Relaxed structures: amorphous Sn39Al24In19Si18 oxide

A learned potential made each cell by melting and quenching, and DFT then relaxed it at 0 K.

A cell of the glass, with its volume free (Al9In7O64Si6Sn14), relaxed in r2SCAN+rVV10:
100
Lattice="10.7198 0 0 0 10.7198 0 0 0 10.7198" pbc="T T T"
O 9.594 5.789 0.02
O 4.474 10.594 0.024
In 4.688 3.431 0.105
O 0.856 3.036 0.636
O 0.128 8.666 0.833
O 3.244 4.622 0.993
Al 2.763 6.46 1.049
O 7.29 7.028 1.246
O 3.585 1.848 1.308
Sn 9.339 7.515 1.333
O 1.792 10.694 1.322
Sn 10.296 4.435 1.434
O 2.637 8.251 1.438
O 6.695 1.411 1.509
O 8.679 3.172 1.618
Si 1.375 9.175 1.718
O 5.736 4.064 1.856
O 1.142 5.991 1.861
Al 5.7 7.644 1.863
Sn 4.935 0.529 2.034
O 4.354 6.545 2.001
O 5.532 9.362 2.379
In 1.856 2.41 2.455
Al 4.27 4.839 2.537
O 9.443 5.956 2.643
Sn 7.021 2.923 2.838
O 9.039 8.853 2.797
O 0.301 3.803 3.263
O 3.212 3.662 3.416
O 0.976 9.342 3.369
O 5.403 1.675 3.718
O 6.216 7.444 3.66
Sn 0.334 5.823 3.891
O 3.791 10.325 3.911
Si 10.117 9.053 3.965
O 7.321 4.812 4.084
Al 5.182 9.025 4.126
O 1.395 1.232 4.221
O 4.842 5.31 4.288
O 7.915 2.271 4.499
Si 6.278 6.052 4.543
O 2.176 6.097 4.657
Al 2.183 10.397 4.727
O 10.342 7.661 4.802
O 9.738 10.248 4.941
Sn 3.262 4.323 5.255
O 6.174 10.098 5.269
In 8.031 0.42 5.529
Sn 4.759 1.018 5.527
O 4.405 8.142 5.451
Al 0.667 2.078 5.607
Sn 8.419 3.971 5.608
O 9.97 5.25 5.554
O 4.561 3.027 6.047
O 1.593 3.516 5.973
O 6.712 6.442 6.034
O 1.761 9.133 6
O 9.78 2.635 6.209
Sn 2.749 7.339 6.205
O 3.017 0.475 6.276
O 3.406 5.423 6.898
In 9.886 7.615 6.942
In 6.066 8.187 6.902
O 0.52 0.942 6.969
O 7.225 3.863 7.123
O 1.114 6.843 7.227
O 5.743 1.251 7.312
In 0.576 4.836 7.338
O 8.08 8.664 7.401
O 8.465 0.739 7.473
Sn 5.502 3.29 7.844
Sn 1.619 10.254 7.789
Al 9.894 1.791 7.905
O 4.057 7.297 7.954
O 9.495 5.802 8.075
O 10.608 9.223 8.216
O 5.23 9.392 8.378
O 0.184 3.156 8.486
Si 3.515 5.759 8.656
O 2.135 4.819 8.941
Sn 8.843 9.961 8.879
O 4.874 4.857 9.002
O 3.759 2.481 9.09
Sn 5.618 0.453 9.164
O 2.689 9.377 9.303
O 1.755 0.91 9.395
Si 8.701 5.279 9.387
O 7.283 6.143 9.414
Al 4.122 8.303 9.45
O 9.723 0.993 9.578
Sn 1.808 2.91 9.559
O 8.547 3.721 9.556
O 6.184 2.411 9.659
O 3.264 6.749 10.046
O 7.326 10.695 9.986
O 8.444 8.345 10.234
Si 7.087 7.418 10.37
Al 2.7 0.005 10.547
In 8.15 1.961 10.626
O 5.573 7.97 10.56

A cell of the glass, with its volume free (Al9In7O66Si7Sn14), relaxed in r2SCAN+rVV10:
103
Lattice="11.0585 0 0 0 11.0585 0 0 0 11.0585" pbc="T T T"
O 6.958 0.622 0.305
O 4.045 5.287 0.465
Sn 0.903 8.456 0.472
Sn 0.378 2.476 0.58
O 7.838 3.613 0.609
O 4.365 10.108 0.578
O 0.04 10.244 0.685
O 8.179 7.157 0.802
O 10.696 5.329 1.215
In 8.845 10.981 1.422
O 2.064 3.279 1.479
Al 5.789 10.965 1.472
Al 9.552 6.529 1.737
O 5.217 1.682 1.802
Si 4.685 5.729 1.914
O 5.216 7.274 1.907
O 10.536 7.978 1.944
O 7.12 9.755 1.899
O 2.334 0.423 1.993
O 2.146 8.615 2.019
Al 3.263 9.949 1.995
In 1.529 5.255 2.148
Sn 6.83 3.032 2.172
O 5.937 4.805 2.244
Sn 7.061 7.826 2.34
O 10.727 2.003 2.387
Sn 3.412 2.137 2.569
O 7.869 1.378 2.806
O 3.416 5.538 2.967
O 4.732 10.317 2.959
O 8.528 6.511 3.172
O 10.111 10.391 3.205
Sn 0.687 0.558 3.385
O 0.701 6.582 3.723
O 7.957 3.851 3.829
Sn 0.032 8.58 3.764
O 4.378 3.217 3.874
O 2.299 1.559 4.151
In 9.13 2.206 4.23
O 6.925 8.448 4.247
O 1.28 4.192 4.262
O 1.386 9.954 4.378
Al 8.449 5.406 4.531
Al 3.815 4.676 4.639
Sn 5.314 9.507 4.707
Si 0.493 5.471 4.916
O 4.949 5.948 5.005
O 10.893 1.58 5.061
O 10.021 5.031 5.217
O 3.699 8.507 5.176
O 10.063 7.968 5.344
O 4.427 0.047 5.669
Sn 1.682 2.546 5.736
O 7.523 6.282 5.774
In 8.197 8.515 6.11
Sn 2.678 9.933 6.091
O 7.85 1.853 6.191
O 3.016 4.096 6.187
Si 6.001 5.809 6.184
O 1.25 6.061 6.239
O 6.103 4.223 6.442
O 6.472 9.674 6.443
O 9.192 10.52 6.445
O 1.891 0.71 6.684
O 1.104 9.059 6.961
Si 8.634 0.784 7.173
O 0.856 3.445 7.296
In 0.122 10.888 7.275
In 11.024 7.405 7.373
Al 1.884 4.907 7.545
O 5.53 6.628 7.501
Sn 5.344 10.958 7.505
Sn 6.673 2.851 7.607
O 9.94 1.533 7.78
O 9.088 7.879 7.928
O 3.679 9.874 7.934
O 5.109 1.802 7.984
O 7.529 0.559 8.353
In 10.227 3.503 8.43
O 0.354 5.656 8.539
O 8.143 3.491 8.75
O 2.972 5.087 8.933
Si 5.755 6.57 9.1
O 10.789 10.266 9.137
O 5.729 10.172 9.344
O 6.196 5.113 9.609
O 6.725 7.73 9.565
O 4.267 7.133 9.778
Sn 3.991 9.287 9.843
O 9.075 5.646 9.949
Sn 8.681 7.781 9.916
Al 7.285 10.787 9.934
O 2.126 8.907 10.064
Al 7.749 4.511 10.215
O 0.044 3.829 10.268
Al 10.938 5.657 10.345
Si 3.174 5.888 10.293
Si 11.015 0.12 10.403
O 1.212 1.174 10.363
O 10.657 7.491 10.376
O 8.512 9.691 10.47
O 9.824 1.175 10.952
O 1.744 6.24 11.056

A cell of the glass, with its volume free (Al8In6O63Si7Sn14), relaxed in r2SCAN+rVV10:
98
Lattice="10.6606 0 0 0 10.6606 0 0 0 10.6606" pbc="T T T"
O 1.806 8.885 0.083
O 6.46 0.001 0.234
Sn 10.098 1.973 0.298
Sn 0.66 7.249 0.366
O 1.348 1.265 0.511
Sn 6.919 3.716 0.882
O 9.556 6.307 0.892
Al 4.945 1.039 1.04
O 4.34 5.527 1.003
Al 2.119 2.858 1.107
O 0.432 3.55 1.06
O 8.505 2.646 1.211
Sn 1.052 10.175 1.443
In 8.237 10.172 1.391
O 10.309 8.69 1.6
O 3.382 1.775 1.874
O 5.694 2.472 1.857
O 1.363 6.28 1.983
O 7.53 8.385 2.079
O 10.169 0.608 2.283
O 4.983 10.443 2.395
O 2.481 4.041 2.486
O 6.736 4.818 2.51
Sn 3.262 6.15 2.535
Sn 9.107 7.409 2.667
O 4.141 7.941 2.693
In 0.11 4.435 2.837
O 2.311 9.922 2.939
Si 3.825 9.444 3.131
O 7.821 0.579 3.164
Sn 4.112 3.094 3.26
O 9.012 5.519 3.459
O 4.403 5.076 3.825
Al 9.532 0.992 3.927
Si 7.469 5.064 3.896
O 0.19 7.587 3.989
Sn 6.1 0.386 4.066
O 10.556 2.568 4.096
O 5.292 2.132 4.611
O 2.68 6.848 4.582
O 8.517 7.847 4.659
O 4.353 9.917 4.652
O 7.755 3.776 4.802
O 0.794 5.026 4.829
O 6.613 6.108 4.819
Si 1.108 6.628 4.961
O 9.779 10.206 5.045
O 3.017 3.04 5.157
O 8.389 1.43 5.423
Al 9.994 8.494 5.42
Sn 4.305 6.007 5.639
Sn 1.068 3.053 5.671
O 6.722 9.947 5.681
Si 8.165 2.888 6.054
Sn 7.232 7.514 6.141
O 1.27 1.123 6.165
Al 4.429 2.692 6.279
O 0.526 7.386 6.311
O 5.196 7.74 6.306
Al 8.372 10.489 6.252
O 5.16 4.39 6.388
O 9.621 3.382 6.653
Sn 4.71 9.743 6.69
O 8.765 8.739 6.915
O 4.861 1.076 6.979
O 2.871 6.138 7.099
O 2.714 9.491 7.07
O 7.072 2.807 7.211
Si 1.608 0.116 7.369
O 1.083 3.987 7.606
O 7.381 6.325 7.746
O 0.362 9.782 7.718
O 3.661 3.103 7.89
O 8.208 0.359 7.955
In 1.59 7.825 8.07
Si 10.199 3.706 8.199
In 6.338 4.548 8.165
O 5.684 9.698 8.414
O 2.101 0.85 8.657
In 6.32 1.176 8.725
Sn 2.793 4.808 8.652
Sn 9.329 9.575 8.844
O 9.445 4.878 8.919
O 10.165 2.344 9.025
O 4.671 5.529 9.105
Al 3.203 2 9.207
O 10.312 7.794 9.244
O 1.825 6.334 9.564
O 6.531 3.086 9.685
In 8.521 6.55 9.654
O 7.837 8.559 9.785
O 4.501 1.226 10.017
Al 6.171 9.115 9.99
O 2.655 3.412 10.16
O 9.575 0.034 10.493
O 6.764 5.598 10.543
Si 5.202 6.224 10.509
O 5.181 7.805 10.465

A cell of the glass, with its volume free (Al9In7O64Si6Sn14), relaxed in r2SCAN+rVV10:
100
Lattice="10.7573 0 0 0 10.7573 0 0 0 10.7573" pbc="T T T"
O 8.31 1.135 0.189
Sn 10.064 8.463 0.207
O 2.859 0.677 0.396
O 4.146 4.49 0.559
O 0.299 4.161 0.754
O 7.421 5.433 0.781
O 1.116 9.376 0.787
O 5.894 0.911 0.851
In 10.048 2.306 0.974
O 2.725 7.046 1.004
Sn 5.104 2.847 1.276
O 4.277 9.177 1.418
O 9.407 9.865 1.643
O 9.854 7.249 1.777
Sn 7.642 0.191 1.882
Al 2.459 1.237 2.045
Sn 4.097 5.874 1.997
In 7.743 7.05 2.017
O 6.811 9.119 2.018
O 5.663 7.08 2.211
Sn 2.416 8.732 2.207
In 0.071 5.509 2.373
O 3.691 2.332 2.472
O 8.744 2.251 2.539
O 0.991 2.113 2.559
O 6.113 3.793 2.588
Si 5.334 8.768 2.831
O 2.152 5.41 2.936
O 2.248 10.569 3.037
Al 7.714 3.623 3.053
O 8.767 5.06 3.098
Al 9.964 9.1 3.151
O 0.819 8.363 3.432
O 3.807 7.946 3.495
O 4.993 10.262 3.525
O 7.496 0.454 3.861
O 8.741 8.165 3.923
O 4.381 5.364 4.03
O 10.285 10.602 4.128
Al 1.227 2.658 4.232
Si 2.783 5.121 4.436
Al 1.27 10.522 4.501
O 0.042 5.76 4.65
O 6.142 8.169 4.558
Sn 9.018 1.472 4.653
O 7.826 3.216 4.791
O 10.385 3.054 4.88
O 2.337 3.729 5.001
Sn 9.13 4.776 5.173
O 1.54 1.292 5.293
Sn 4.617 7.107 5.318
In 5.497 10.407 5.442
O 2.673 6.348 5.543
In 0.861 7.498 5.462
O 1.915 9.328 5.573
O 7.817 6.273 5.658
Sn 8.083 8.281 5.782
O 7.39 10.142 6.246
O 4.476 8.753 6.516
O 9.525 1.079 6.593
O 9.999 8.284 6.598
O 5.368 5.849 6.732
O 4.151 0.65 6.955
In 0.715 1.835 7.136
O 8.46 4.431 7.136
Al 7.124 5.866 7.276
Sn 2.856 9.56 7.312
Al 8.2 0.365 7.536
O 4.823 3.308 7.765
O 7.312 7.633 7.787
O 1.735 7.812 7.782
O 1.419 0.051 7.918
Si 4.122 1.884 8.084
O 0.112 3.587 8.124
O 10.042 6.134 8.062
Al 10.715 7.781 8.247
O 7.323 1.619 8.258
Si 9.615 4.614 8.291
O 2.567 2.267 8.467
Sn 4.522 5.125 8.476
O 8.329 9.844 8.663
O 6.588 5.253 8.912
O 2.534 5.131 9.021
Si 7.386 8.656 9.139
O 4.391 6.935 9.258
O 10.631 9.353 9.266
O 4.917 1.247 9.404
O 3.084 9.407 9.431
O 8.861 4.215 9.69
Sn 2.48 7.115 9.692
O 6.003 9.303 9.668
In 1.484 3.57 9.836
Al 6.867 1.56 9.894
Sn 1.364 10.628 9.926
O 0.514 7.064 10.012
O 0.483 1.649 10.2
Si 7.36 4.611 10.215
O 8.202 7.897 10.362
O 6.517 3.215 10.502
Sn 4.584 10.318 10.579

A cell of the glass, with its volume free (Al9In7O64Si6Sn14), relaxed in r2SCAN+rVV10:
100
Lattice="10.8096 0 0 0 10.8096 0 0 0 10.8096" pbc="T T T"
O 5.771 2.473 0.347
Si 4.579 1.346 0.43
Si 5.554 4.053 0.494
O 7.12 4.588 0.604
Sn 8.948 9.615 0.698
O 0.398 1.429 0.827
O 8.696 0.677 1.033
In 2.254 8.805 1.001
O 3.367 2.145 1.117
O 2.614 5.269 1.112
O 6.656 7.062 1.073
Sn 5.718 8.987 1.074
O 5.054 0.041 1.201
O 0.712 7.129 1.579
O 4.045 8.017 1.653
Si 9.895 1.515 1.759
O 9.323 3.023 1.892
O 5.128 4.442 2.055
O 8.874 5.978 2.073
Si 1.604 5.883 2.157
O 9.809 8.949 2.412
Sn 6.736 5.641 2.539
O 7.196 9.318 2.493
Al 10.056 7.234 2.589
O 1.452 9.982 2.582
O 0.633 4.734 2.734
In 3.615 3.13 2.87
O 10.118 0.878 3.246
Sn 9.558 4.304 3.301
O 2.33 6.496 3.458
Al 10.682 10.098 3.644
In 3.898 7.847 3.702
O 3.793 9.862 3.74
O 2.531 1.452 3.79
O 5.781 6.81 3.769
Si 2.421 10.645 3.802
O 7.607 4.396 3.891
O 10.308 6.652 4.25
Sn 7.56 9.377 4.44
O 4.977 2.601 4.517
O 2.782 4.002 4.64
O 9.59 9.374 4.916
O 1.252 10.193 4.931
O 10.437 3.852 5.016
In 1.288 5.348 4.972
O 5.724 9.067 5.339
O 7.187 0.294 5.39
O 7.901 7.54 5.391
In 6.631 3.282 5.542
Sn 3.233 2.279 5.622
O 3.864 6.966 5.552
Sn 5.966 7.017 5.772
Sn 9.916 7.637 6.036
O 3.626 0.397 6.084
Al 5.333 10.715 6.2
Al 10.296 2.675 6.337
O 1.193 6.936 6.341
O 1.342 2.164 6.441
O 6.067 5.128 6.406
O 9.972 0.917 6.579
O 8.392 3.007 6.758
O 5.96 1.567 6.963
In 1.05 10.716 6.97
Sn 8.113 0.574 7.225
O 9.471 6.043 7.155
Sn 2.976 7.544 7.199
O 3.532 2.866 7.608
O 5.184 7.496 7.609
O 10.64 8.823 7.602
O 7.932 9.432 7.646
O 0.034 3.734 7.739
O 5.201 10.122 7.896
O 2.572 9.334 7.955
Al 1.716 2.726 8.202
O 3.23 5.826 8.173
Al 5.023 2.196 8.324
Si 10.098 5.079 8.272
In 5.388 5.445 8.381
Al 7.931 3.139 8.555
O 6.208 3.501 8.685
Sn 6.426 8.731 8.741
O 1.235 1.077 8.754
O 8.205 1.481 8.963
O 7.025 6.745 9.054
O 8.837 4.578 9.249
O 0.302 5.944 9.213
Al 3.82 10.108 9.153
Sn 0.199 8.004 9.389
O 4.393 1.073 9.583
O 1.887 3.606 9.672
Sn 2.44 5.408 9.968
O 4.798 8.828 10.013
O 2.041 7.525 10.075
O 4.615 4.901 10.279
Al 1.061 0.477 10.391
O 10.782 9.767 10.435
O 7.25 9.375 10.531
O 2.574 10.364 10.504
Sn 8.046 6.169 10.622
O 9.393 7.64 10.609

A cell of the glass, with its volume free (Al8In6O63Si7Sn14), relaxed in r2SCAN+rVV10:
98
Lattice="10.6852 0 0 0 10.6852 0 0 0 10.6852" pbc="T T T"
O 1.466 0.442 0.058
O 7.977 3.411 0.131
O 6.398 8.135 0.479
O 3.458 8.716 0.703
O 9.129 0.522 1.025
O 1.806 2.844 0.992
O 3.977 6.042 0.999
Al 7.56 6.854 0.994
O 0.375 9.164 1.17
Al 0.754 4.199 1.313
O 8.807 7.981 1.312
O 6.701 1.14 1.515
Al 2.548 7.043 1.468
Sn 2.175 10.153 1.793
O 1.455 5.691 2
In 5.241 9.205 2.043
O 4.008 0.301 2.054
Si 9.938 8.513 2.231
In 4.859 2.19 2.363
O 7.006 6.009 2.36
Al 8.099 0.356 2.496
O 10.28 4.039 2.72
O 3.834 4.076 2.765
O 2.255 8.322 2.771
Sn 5.299 5.469 3.013
O 9.465 9.85 3.091
O 4.727 7.451 3.198
O 6.954 9.795 3.223
O 1.241 0.432 3.299
O 6.307 3.49 3.268
O 10.507 7.543 3.339
O 8.56 1.643 3.691
Sn 0.565 5.748 3.836
Sn 10.32 2.678 4.212
O 1.305 3.757 4.511
Sn 3.254 8.018 4.503
O 4.298 9.769 4.458
O 4.035 2.289 4.579
O 2.442 6.141 4.567
Sn 0.112 10.079 4.61
Sn 7.215 2.772 4.812
Sn 3.223 4.135 4.84
O 4.889 5.275 5.047
Sn 7.271 9.635 5.208
O 6.315 0.849 5.286
O 8.938 3.706 5.373
O 1.45 8.844 5.404
O 10.459 1.164 5.546
O 10.387 6.115 5.532
Sn 4.116 0.655 5.6
O 9.249 9.188 5.576
O 6.616 7.884 5.873
O 2.339 0.561 6.504
O 3.727 8.092 6.464
O 6.646 2.874 6.713
O 2.994 4.441 6.934
Sn 9.714 5.026 6.955
O 0.39 3.55 7.143
In 4.143 6.167 7.062
O 7.636 10.419 7.109
Sn 2.157 9.39 7.222
Al 6.596 1.154 7.288
Si 7.002 7.114 7.258
O 6.185 5.73 7.413
O 8.603 6.859 7.371
O 4.882 0.707 7.474
In 0.232 1.545 7.614
In 9.175 8.986 7.687
O 0.337 10.126 8.001
Al 1.724 4.17 8.262
O 1.928 7.711 8.255
O 0.468 5.673 8.43
O 8.682 4.23 8.51
O 6.612 8.113 8.484
In 6.558 3.942 8.566
O 3.283 9.729 8.883
O 6.657 1.811 8.967
O 1.629 2.442 8.965
Al 4.432 0.382 9.173
O 4.21 6.773 9.197
Si 0.771 7.06 9.217
O 9.6 1.215 9.285
O 10.245 8.122 9.378
O 2.694 4.716 9.647
Al 3.172 8.145 9.7
O 8.249 9.676 9.7
Si 6.752 9.012 9.819
O 5.715 10.212 9.95
O 5.315 4.439 10.053
O 3.765 1.608 10.224
Si 8.902 4.565 10.166
Si 4.05 5.406 10.175
O 8.12 5.951 10.326
Sn 10.262 10.209 10.268
Si 2.192 1.943 10.408
Sn 7.85 1.483 10.493
O 1.731 7.174 10.535
O 10.418 4.51 10.642
